Relaxed surfaces of SrPtSn (P-62m)

Miller indices refer to the conventional cell with roughly a = 7.6 Å, c = 4.2 Å. A slab's termination, or an adsorbate's site, needn't be the most stable one. Unless it was free, the lattice is the bulk crystal's, which may come from another functional.

A (11-21) slab (12 Pt, 12 Sn and 12 Sr atoms), relaxed in PBEsol with the first 18 atoms held:
36
Lattice="8.6622 0 0 -1.1128 8.5904 0 0 0 25.324" pbc="T T F"
Pt 6.477 0.799 10.532
Pt -0.04 6.526 10.532
Sr 6.997 3.869 10.772
Sr 2.938 7.436 10.772
Sn 4.026 2.137 11.235
Sn 1.602 4.268 11.235
Sr 0.793 0.902 11.468
Pt 4.291 4.883 11.948
Sn 6.172 7.023 11.96
Pt 3.218 0.377 13.364
Pt -0.04 3.24 13.364
Sr 6.196 1.287 13.604
Sr 0.48 6.31 13.604
Sn 6.172 4.578 14.067
Sn 3.748 6.709 14.067
Sr 2.938 3.343 14.3
Sn 0.768 0.874 14.792
Pt 6.437 7.324 14.78
Sr 4.754 1.424 7.849
Sr 0.801 4.898 7.849
Pt 6.473 3.872 7.981
Pt 3.009 6.917 7.981
Sn 8.152 1.788 8.374
Sn 0.726 8.314 8.374
Sr 6.162 7.012 8.52
Sn 4.012 4.565 9.039
Pt 2.093 2.381 9.231
Pt 5.393 2.872 16.258
Pt 2.155 5.717 16.258
Sr 3.84 0.188 16.567
Sr -0.307 3.832 16.567
Sn 7.177 0.666 16.957
Sn -0.261 7.203 16.957
Sr 5.125 5.832 17.17
Pt 1.245 1.416 17.287
Sn 2.99 3.402 17.592

A (11-21) slab (24 Pt, 24 Sn and 24 Sr atoms), relaxed in PBEsol with the first 26 atoms held:
72
Lattice="8.6622 0 0 2.2256 17.1808 0 0 0 26.7401" pbc="T T F"
Pt 1.073 2.065 11.948
Pt 7.589 7.792 11.948
Pt 2.186 10.655 11.948
Pt 8.702 16.382 11.948
Sr 4.051 1.154 12.188
Sr 8.11 4.721 12.188
Sr 5.164 9.745 12.188
Sr 9.222 13.312 12.188
Sn 2.715 4.323 12.651
Sn 5.139 6.453 12.651
Sn 3.828 12.913 12.651
Sn 6.252 15.044 12.651
Sr 1.905 7.688 12.884
Sr 3.018 16.279 12.884
Sn 7.285 1.567 13.376
Pt 5.404 3.708 13.364
Sn 8.397 10.158 13.376
Pt 6.517 12.298 13.364
Pt 1.073 5.35 14.78
Pt 4.331 8.214 14.78
Pt 2.186 13.941 14.78
Pt 5.444 16.804 14.78
Sr 1.593 2.28 15.021
Sr 7.309 7.303 15.021
Sr 2.706 10.87 15.021
Sr 8.422 15.894 15.021
Sn 4.06 15.111 7.811
Pt 2.331 17.02 8.085
Sr 1.916 3.712 9.215
Sr 5.865 7.173 9.245
Sr 2.99 12.169 9.216
Sr 7.105 15.792 9.174
Pt 4.212 1.747 9.39
Pt 7.578 4.738 9.396
Pt 5.24 10.231 9.389
Pt 8.657 13.199 9.388
Sn 1.976 0.351 9.844
Sn 9.257 6.804 9.79
Sn 2.947 8.843 9.79
Sn 10.324 15.255 9.878
Sr 7.297 1.614 9.966
Sr 8.385 10.128 9.959
Sn 6.221 12.588 10.425
Sn 5.129 4.068 10.472
Pt 3.205 6.206 10.647
Pt 4.385 14.734 10.562
Sn 4.86 1.866 15.474
Sn 7.317 4.009 15.486
Sn 5.945 10.465 15.535
Sn 8.392 12.62 15.511
Sr 5.134 13.858 15.696
Sr 4.078 5.233 15.753
Pt 8.616 9.905 16.126
Sn 2.937 16.376 16.074
Pt 7.519 1.302 16.18
Sn 1.828 7.767 16.251
Pt 3.137 2.688 17.491
Pt 6.745 5.819 17.497
Pt 4.35 11.497 17.676
Pt 7.569 14.335 17.672
Sr 0.926 4.878 17.914
Sr 4.796 8.351 17.91
Sr 1.872 13.426 17.978
Sr 6.025 16.994 17.975
Sn 8.223 8.067 18.32
Sn 1.892 10.06 18.271
Sn 9.354 16.588 18.349
Sn 0.74 1.449 18.393
Sr 6.054 3.012 18.489
Sr 7.287 11.387 18.595
Pt 3.404 15.84 18.606
Sn 5.137 13.836 18.976

A (10-10) slab (6 Pt, 6 Sn and 6 Sr atoms), relaxed in PBEsol:
18
Lattice="4.311 0 0 0 7.5132 0 0 0 27.31" pbc="T T F"
Sr 0 5.448 7.763
Pt 2.156 7.505 8.569
Sn 2.156 2.803 8.715
Sr 0 0.661 10.427
Pt 0 3.747 10.428
Sn 2.156 5.554 10.439
Sn 2.156 2.813 11.986
Pt 2.156 7.492 12.57
Sr 0 5.3 13.123
Sr 0 1.544 14.187
Pt 2.156 3.735 14.74
Sn 2.156 6.569 15.324
Sn 2.156 1.797 16.871
Sr 0 4.417 16.883
Pt 0 7.504 16.882
Sn 2.156 6.559 18.595
Pt 2.156 3.748 18.741
Sr 0 1.691 19.547

A (11-20) slab (9 Pt, 9 Sn and 9 Sr atoms), relaxed in PBEsol with the first 9 atoms held:
27
Lattice="4.311 0 0 0 13.0132 0 0 0 25.7081" pbc="T T F"
Sn 2.156 6.507 11.457
Sr 0 3.805 11.76
Sr 0 9.208 11.76
Sr 0 0 12.683
Pt 2.156 2.169 13.32
Pt 0 6.507 13.32
Pt 2.156 10.844 13.32
Sn 2.156 4.893 14.252
Sn 2.156 8.12 14.252
Sn 2.156 0 7.803
Sr 0 2.669 7.983
Sr 0 10.344 7.983
Sr 0 6.507 8.905
Pt 0 0 9.667
Pt 2.156 4.286 9.667
Pt 2.156 8.727 9.667
Sn 2.156 1.611 10.469
Sn 2.156 11.402 10.469
Sn 2.156 0 15.177
Sr 0 2.693 15.49
Sr 0 10.32 15.49
Sr 0 6.507 16.693
Pt 2.156 4.139 16.824
Pt 2.156 8.875 16.824
Pt 0 0 16.97
Sn 2.156 1.548 17.894
Sn 2.156 11.465 17.894

A (20-21) slab (12 Pt, 12 Sn and 12 Sr atoms), relaxed in PBEsol with the first 15 atoms held:
36
Lattice="7.5132 0 0 3.7566 10.8017 0 0 0 24.9293" pbc="T T F"
Sn 8.445 4.19 10.727
Sr 3.12 6.882 10.737
Pt 7.513 6.882 10.737
Sn 8.445 9.575 10.748
Sr 2.197 1.149 11.177
Pt 3.757 3.855 11.17
Sn 5.65 8.603 12.036
Pt 7.513 2.549 12.901
Sr 5.953 5.255 12.894
Sn 4.688 2.214 13.344
Sn 8.445 7.631 13.324
Pt 7.513 10.323 13.334
Sr 10.633 10.323 13.334
Sr 2.197 4.59 13.774
Pt 3.757 7.296 13.767
Sr 9.65 9.282 7.675
Sr 3.165 3.326 7.909
Sn 0.888 0.776 8.044
Pt 3.579 6.336 7.984
Sn 8.397 6.031 8.119
Pt 7.696 3.345 8.365
Sr 5.862 8.418 8.483
Pt 3.488 0.216 8.732
Sn 5.65 5.123 9.33
Sr 5.902 1.788 10.211
Pt 3.74 9.924 10.197
Sn 1.871 1.268 14.703
Sr 5.943 8.736 15.539
Pt 7.511 5.99 15.584
Pt 3.737 3.073 15.765
Sn 4.616 0.421 15.921
Sn 4.734 5.705 15.997
Pt 7.353 0.053 16.086
Sr 6.845 3.003 16.146
Sr 9.735 8.098 16.385
Sn 2.115 4.844 17.051

A (21-30) slab (15 Pt, 15 Sn and 15 Sr atoms), relaxed in PBEsol with the first 14 atoms held:
45
Lattice="4.311 0 0 0 19.878 0 0 0 26.8766" pbc="T T F"
Sn 2.156 5.691 11.379
Sr 0 11.251 11.597
Pt 2.156 18.458 11.799
Pt 0 14.199 12.619
Sr 0 3.778 13.036
Sn 2.156 1.068 13.248
Sr 0 7.689 13.223
Sn 2.156 15.959 13.228
Pt 2.156 9.939 13.438
Sn 2.156 12.79 13.838
Sr 0 18.35 14.057
Pt 2.156 5.679 14.258
Pt 0 1.42 15.078
Sr 0 10.877 15.495
Pt 0 0.006 8.125
Sr 0 9.519 8.106
Sr 0 13.555 8.189
Sn 2.156 1.573 8.364
Sn 2.156 6.881 8.489
Sn 2.156 18.366 8.769
Pt 2.156 15.645 8.855
Sr 0 4.177 8.994
Pt 2.156 11.384 9.376
Pt 0 7.117 10.28
Sr 0 16.604 10.6
Sn 2.156 8.895 10.744
Sn 2.156 13.806 10.799
Sr 0 0.603 10.881
Pt 2.156 2.896 10.864
Sn 2.156 3.131 15.673
Sn 2.156 8.188 15.69
Sr 0 14.788 15.66
Pt 2.156 17.055 16.038
Sn 2.156 19.833 16.204
Sr 0 5.584 16.447
Pt 2.156 12.741 16.884
Pt 0 8.508 17.476
Pt 2.156 4.441 18.038
Sn 2.156 10.178 18.115
Sn 2.156 15.231 18.129
Sr 0 17.924 18.28
Sr 0 2.182 18.37
Sn 2.156 7.138 18.637
Pt 2.156 0.12 18.796
Sr 0 12.703 19.012
